Relaxed point defects in Y2Ge2O7 (Fd-3m)

Each is one defect in a periodic cell, named by the atoms that it adds and removes. Nearby atoms may have rearranged, and its site needn't be the most stable one. Unless it was free, the lattice is the bulk crystal's, which may come from another functional.

Mg in place of one Y atom (Ge16MgO56Y15, charge -1), loosely relaxed in r2SCAN:
88
Lattice="0 9.9153 0 -9.9153 0 0 0 0 9.9153" pbc="T T T"
Ge -4.955 0.002 0.003
Ge -2.475 2.477 0.004
Ge -9.909 4.958 0.001
Ge -7.426 7.429 0.002
Y -2.401 7.518 0.046
O -1.245 3.732 0.753
O -6.188 8.669 0.761
O -8.761 1.115 1.123
O -5.734 1.236 1.239
O -3.733 3.262 1.237
O -8.678 4.174 1.235
O -6.665 6.189 1.242
O -3.69 6.222 1.226
O -0.747 6.194 1.247
O -8.673 8.182 1.228
O -1.787 1.298 1.296
O -3.726 9.162 1.252
O -6.203 3.711 1.721
O -1.269 8.65 1.771
Y -0.055 2.392 2.391
Y -7.473 9.905 2.447
Ge -2.474 0.005 2.475
Ge -4.961 2.478 2.479
Ge -7.437 4.943 2.478
Y -2.467 4.959 2.476
Y -4.947 7.443 2.48
Ge 0.001 7.449 2.476
O -8.667 6.198 3.236
O -3.733 1.235 3.263
O -1.243 0.753 3.731
O -6.204 1.72 3.712
O -8.195 3.72 3.722
O -4.191 3.72 3.72
O -1.22 3.692 3.693
O -6.191 5.719 3.718
O -1.226 6.665 3.735
O -9.147 8.671 3.722
O -6.201 8.688 3.711
O -3.243 8.68 3.734
O -8.677 1.234 4.177
O -3.71 6.197 4.198
Ge -7.437 2.478 4.947
Y -9.905 4.942 4.944
Ge -9.908 0 4.959
Y -2.466 2.476 4.961
Ge -4.951 4.959 4.96
Y -7.428 7.438 4.957
Ge -2.469 7.442 4.969
Y -4.938 9.909 4.968
O -6.19 3.718 5.72
O -1.224 8.68 5.74
O -6.664 1.24 6.19
O -3.688 1.227 6.225
O -0.746 1.246 6.193
O -8.667 3.237 6.199
O -3.711 4.197 6.198
O -8.678 6.202 6.203
O -5.711 6.199 6.2
O -1.71 6.209 6.209
O -3.703 8.2 6.206
O -8.66 9.153 6.189
O -1.225 3.737 6.662
O -6.179 8.677 6.676
Ge -7.431 0.002 7.432
Y -4.949 2.479 7.446
Y -7.428 4.954 7.44
Ge -2.469 4.968 7.442
Ge -4.931 7.442 7.442
Y -2.394 0.052 7.525
Ge 0 2.474 7.451
Y -9.908 7.467 7.465
O -8.672 1.231 8.181
O -3.702 6.207 8.199
O -1.284 1.782 8.639
O -6.189 0.758 8.671
O -9.149 3.723 8.671
O -6.205 3.705 8.691
O -3.249 3.737 8.682
O -1.224 5.74 8.68
O -6.177 6.673 8.678
O -8.157 8.663 8.667
O -4.165 8.686 8.686
O -1.087 8.782 8.788
O -3.728 1.251 9.164
O -8.659 6.187 9.155
Mg -9.62 9.741 9.818
Y -7.484 2.437 9.896
Y -4.942 4.961 9.911

Mg in place of one Y atom (Ge16MgO56Y15, charge +1), loosely relaxed in r2SCAN:
88
Lattice="0 9.9153 0 -9.9153 0 0 0 0 9.9153" pbc="T T T"
Ge -2.641 2.624 0.036
Y -2.407 7.505 0.021
O -1.323 3.781 0.728
O -6.19 8.672 0.747
O -8.755 1.121 1.15
O -5.726 1.246 1.22
O -3.804 3.327 1.242
O -8.715 4.184 1.207
O -6.681 6.194 1.215
O -3.704 6.224 1.207
O -0.762 6.219 1.225
O -8.678 8.181 1.211
O -3.708 9.174 1.234
O -1.806 1.37 1.303
O -6.241 3.706 1.705
O -1.244 8.704 1.738
Y -9.872 2.462 2.433
Y -7.48 9.885 2.418
Ge -4.995 2.485 2.472
Ge -7.445 4.956 2.451
Y -2.48 4.988 2.48
Y -4.972 7.428 2.455
Ge -9.912 7.458 2.454
Ge -2.495 9.832 2.535
O -3.692 1.255 3.192
O -8.681 6.196 3.216
O -1.258 0.76 3.735
O -6.195 1.691 3.697
O -8.191 3.704 3.667
O -4.205 3.707 3.71
O -1.224 3.706 3.69
O -6.198 5.72 3.697
O -1.242 6.691 3.7
O -9.153 8.677 3.708
O -6.202 8.685 3.696
O -3.275 8.658 3.743
O -8.706 1.263 4.201
O -3.717 6.198 4.187
Ge -7.404 2.484 4.901
Y -2.488 2.489 4.945
Y -9.907 5.008 4.889
Ge -4.953 4.96 4.939
Y -7.436 7.438 4.939
Y -4.98 0.008 4.957
Ge -2.475 7.421 4.956
Ge -9.911 9.904 4.953
O -6.176 3.714 5.688
O -1.247 8.688 5.714
O -8.617 3.317 6.11
O -3.7 1.217 6.206
O -6.69 1.255 6.181
O -3.697 4.208 6.176
O -8.677 6.205 6.184
O -5.714 6.202 6.184
O -1.694 6.189 6.171
O -3.694 8.191 6.213
O -8.67 9.16 6.179
O -0.786 1.244 6.304
O -1.232 3.684 6.702
O -6.183 8.687 6.657
Ge -9.75 2.54 7.27
Ge -7.442 0.001 7.42
Y -4.98 2.483 7.412
Y -7.392 4.998 7.417
Ge -2.471 4.994 7.411
Ge -4.954 7.439 7.431
Y -2.497 9.799 7.438
Y -9.887 7.471 7.462
O -8.725 1.26 8.153
O -3.715 6.21 8.184
O -3.234 3.723 8.615
O -6.208 0.768 8.656
O -9.214 3.685 8.653
O -6.22 3.71 8.674
O -1.237 5.745 8.651
O -6.197 6.689 8.658
O -8.176 8.686 8.663
O -4.188 8.703 8.67
O -1.12 8.754 8.731
O -3.722 1.303 9.145
O -8.665 6.179 9.129
O -1.222 1.286 9.792
Ge -4.965 0.012 9.911
Y -7.503 2.43 9.88
Y -5.014 5.013 9.903
Ge -0.023 4.975 9.893
Ge -7.44 7.441 9.898
Mg -9.657 9.681 9.876

Mg in place of one Y atom (Ge16MgO56Y15, charge +3), loosely relaxed in r2SCAN:
88
Lattice="0 9.9153 0 -9.9153 0 0 0 0 9.9153" pbc="T T T"
O -9.846 1.361 0.076
Ge -2.689 2.599 0.138
Mg -9.783 9.255 0.131
O -1.31 3.73 0.695
O -6.203 8.669 0.753
O -8.851 1.008 1.066
O -5.751 1.249 1.206
O -8.734 4.163 1.184
O -6.685 6.172 1.212
O -3.733 6.218 1.213
O -0.781 6.206 1.227
O -3.719 9.166 1.232
O -1.844 1.382 1.332
O -3.848 3.342 1.274
O -8.636 8.115 1.279
O -6.274 3.689 1.697
O -1.207 8.719 1.712
Y -0.043 2.494 2.447
Ge -5.029 2.495 2.489
Ge -7.462 4.951 2.454
Y -2.517 5.016 2.503
Y -4.983 7.424 2.464
Ge -0.012 7.419 2.49
Y -7.458 9.854 2.457
Ge -2.487 9.879 2.495
O -3.733 1.255 3.189
O -8.703 6.171 3.231
O -8.215 3.689 3.641
O -6.218 1.675 3.698
O -4.23 3.708 3.722
O -1.25 3.715 3.684
O -6.218 5.715 3.696
O -1.265 6.686 3.701
O -9.162 8.67 3.712
O -6.23 8.691 3.685
O -3.261 8.676 3.719
O -1.27 0.772 3.76
O -8.71 1.25 4.164
O -3.735 6.201 4.183
Ge -7.427 2.496 4.888
Ge -4.975 4.962 4.941
Y -0.022 5.016 4.9
Y -7.45 7.425 4.933
Ge -2.491 7.426 4.946
Y -2.52 2.503 4.951
Y -4.96 9.882 4.954
Ge -0.004 9.9 4.954
O -6.193 3.707 5.686
O -1.255 8.686 5.712
O -8.642 3.343 6.067
O -3.727 1.22 6.188
O -6.728 1.256 6.184
O -3.722 4.21 6.193
O -8.701 6.218 6.183
O -5.732 6.201 6.18
O -1.723 6.203 6.179
O -3.723 8.184 6.191
O -8.684 9.166 6.197
O -0.777 1.245 6.346
O -1.262 3.704 6.677
O -6.195 8.678 6.653
Ge -9.776 2.598 7.228
Y -4.967 2.504 7.396
Y -7.412 5.013 7.402
Ge -2.493 4.987 7.421
Ge -4.969 7.427 7.423
Y -0.014 7.474 7.43
Y -2.528 9.784 7.387
Ge -7.421 9.879 7.428
O -8.582 1.381 8.074
O -3.735 6.203 8.19
O -6.156 0.771 8.645
O -9.22 3.731 8.605
O -6.212 6.687 8.649
O -6.232 3.713 8.667
O -3.239 3.706 8.655
O -1.26 5.75 8.653
O -8.203 8.717 8.708
O -4.204 8.686 8.66
O -1.18 8.771 8.736
O -3.57 1.246 9.137
O -8.686 6.204 9.133
Y -7.471 2.493 9.869
Y -5.017 5.017 9.891
Ge -0.037 4.986 9.876
Ge -7.426 7.419 9.902
Y -2.487 7.473 9.901
Ge -4.962 9.9 9.911

Mg in place of one Y atom (Ge16MgO56Y15, atomic moments summing to 0.9 μB), loosely relaxed in r2SCAN:
88
Lattice="0 9.9153 0 -9.9153 0 0 0 0 9.9153" pbc="T T T"
Ge -4.953 0 0.003
Ge -7.421 7.427 -0.001
Y -2.405 7.505 0.028
O -1.246 3.727 0.755
O -6.185 8.666 0.761
O -8.772 1.113 1.122
O -5.728 1.236 1.239
O -3.727 3.251 1.244
O -8.675 4.175 1.237
O -6.665 6.188 1.241
O -3.688 6.219 1.225
O -0.746 6.199 1.247
O -8.673 8.179 1.226
O -1.798 1.293 1.286
O -3.717 9.163 1.254
O -6.197 3.711 1.718
O -1.263 8.663 1.77
Y -0.007 2.414 2.42
Y -7.471 9.9 2.444
Ge -4.966 2.475 2.486
Ge -7.431 4.945 2.481
Y -2.465 4.966 2.486
Ge -9.898 7.44 2.48
Y -4.949 7.437 2.481
Ge -2.486 9.904 2.5
O -8.662 6.191 3.24
O -3.721 1.238 3.251
O -1.242 0.754 3.724
O -6.196 1.709 3.716
O -8.187 3.708 3.712
O -4.187 3.714 3.719
O -1.216 3.693 3.694
O -6.186 5.716 3.717
O -1.225 6.673 3.727
O -9.145 8.669 3.72
O -6.197 8.688 3.708
O -3.242 8.67 3.737
O -8.675 1.234 4.178
O -3.705 6.194 4.198
Ge -7.429 2.474 4.948
Y -9.906 4.952 4.939
Y -2.464 2.481 4.962
Ge -4.948 4.956 4.958
Y -7.422 7.436 4.956
Ge -2.464 7.434 4.971
Ge -9.904 9.913 4.959
Y -4.955 9.913 4.975
O -6.185 3.714 5.718
O -1.222 8.679 5.736
O -6.664 1.238 6.192
O -3.687 1.225 6.221
O -0.746 1.245 6.198
O -8.658 3.238 6.193
O -3.703 4.196 6.197
O -8.674 6.2 6.202
O -5.706 6.196 6.2
O -1.696 6.201 6.201
O -3.693 8.195 6.209
O -8.655 9.152 6.189
O -1.224 3.724 6.674
O -6.172 8.675 6.674
Ge -9.894 2.478 7.434
Y -4.957 2.477 7.436
Y -7.423 4.951 7.438
Ge -2.463 4.972 7.432
Ge -4.931 7.439 7.437
Ge -7.425 9.91 7.429
Y -2.407 0.018 7.5
Y -9.898 7.465 7.464
O -8.681 1.224 8.184
O -3.696 6.207 8.197
O -1.281 1.789 8.649
O -6.19 0.757 8.669
O -9.148 3.717 8.67
O -6.201 3.703 8.692
O -3.245 3.74 8.675
O -1.223 5.736 8.679
O -6.172 6.673 8.678
O -8.147 8.659 8.663
O -4.163 8.684 8.685
O -1.085 8.787 8.788
O -3.721 1.254 9.163
O -8.654 6.186 9.154
Mg -9.59 9.725 9.804
Y -7.479 2.433 9.896
Ge -2.493 2.503 9.91
Ge -9.904 4.959 9.914
Y -4.956 4.975 9.91

Mg in place of one Y atom (Ge16MgO56Y15, charge +2, atomic moments summing to 0.9 μB), loosely relaxed in r2SCAN:
88
Lattice="0 9.9153 0 -9.9153 0 0 0 0 9.9153" pbc="T T T"
Ge -4.959 0.007 0.001
Ge -2.737 2.72 0.03
Y -2.41 7.515 0.028
O -1.302 3.686 0.671
O -6.184 8.672 0.751
O -8.77 1.106 1.135
O -1.82 1.32 1.125
O -5.706 1.259 1.205
O -8.728 4.182 1.207
O -6.683 6.193 1.223
O -3.705 6.236 1.207
O -0.768 6.188 1.232
O -8.675 8.159 1.212
O -3.691 9.188 1.238
O -3.826 3.367 1.274
O -6.257 3.7 1.709
O -1.255 8.684 1.764
Y -7.477 9.882 2.422
Y -9.813 2.471 2.475
Ge -5.01 2.489 2.487
Ge -7.448 4.953 2.454
Y -2.494 5.011 2.498
Ge -9.913 7.441 2.465
Y -4.983 7.417 2.468
Ge -2.504 9.789 2.59
O -3.666 1.264 3.168
O -8.685 6.186 3.221
O -1.244 0.754 3.704
O -6.198 1.686 3.699
O -8.193 3.696 3.668
O -4.212 3.697 3.724
O -1.22 3.705 3.672
O -6.2 5.719 3.697
O -1.248 6.682 3.708
O -9.145 8.67 3.707
O -6.207 8.687 3.694
O -3.294 8.644 3.765
O -8.696 1.258 4.199
O -3.711 6.184 4.189
Ge -7.402 2.485 4.909
Y -2.484 2.49 4.947
Y -9.912 5.008 4.903
Ge -4.958 4.96 4.943
Y -7.434 7.437 4.942
Ge -9.902 9.899 4.949
Y -4.993 0.008 4.965
Ge -2.478 7.409 4.965
O -6.176 3.714 5.69
O -1.245 8.685 5.705
O -8.626 3.312 6.107
O -3.703 1.22 6.199
O -6.686 1.26 6.184
O -3.694 4.218 6.175
O -8.684 6.212 6.187
O -5.715 6.203 6.186
O -1.689 6.198 6.176
O -3.694 8.191 6.211
O -8.666 9.158 6.181
O -0.776 1.245 6.28
O -1.249 3.68 6.717
O -6.179 8.692 6.657
Ge -9.758 2.537 7.269
Ge -7.432 0.005 7.417
Y -4.981 2.5 7.393
Y -7.401 4.998 7.409
Ge -2.477 5.017 7.407
Ge -4.952 7.448 7.426
Y -2.492 9.793 7.393
Y -9.88 7.476 7.458
O -8.715 1.258 8.149
O -3.708 6.245 8.181
O -9.204 3.683 8.646
O -3.297 3.793 8.616
O -6.177 0.777 8.653
O -6.221 3.717 8.673
O -1.241 5.751 8.658
O -6.191 6.692 8.657
O -8.151 8.678 8.663
O -4.178 8.726 8.671
O -1.096 8.799 8.745
O -3.618 1.321 9.123
O -8.662 6.182 9.127
O -1.12 1.078 9.894
Y -7.502 2.432 9.871
Y -5.034 5.048 9.898
Ge -0.017 4.971 9.879
Ge -7.426 7.428 9.899
Mg -9.544 9.572 9.89
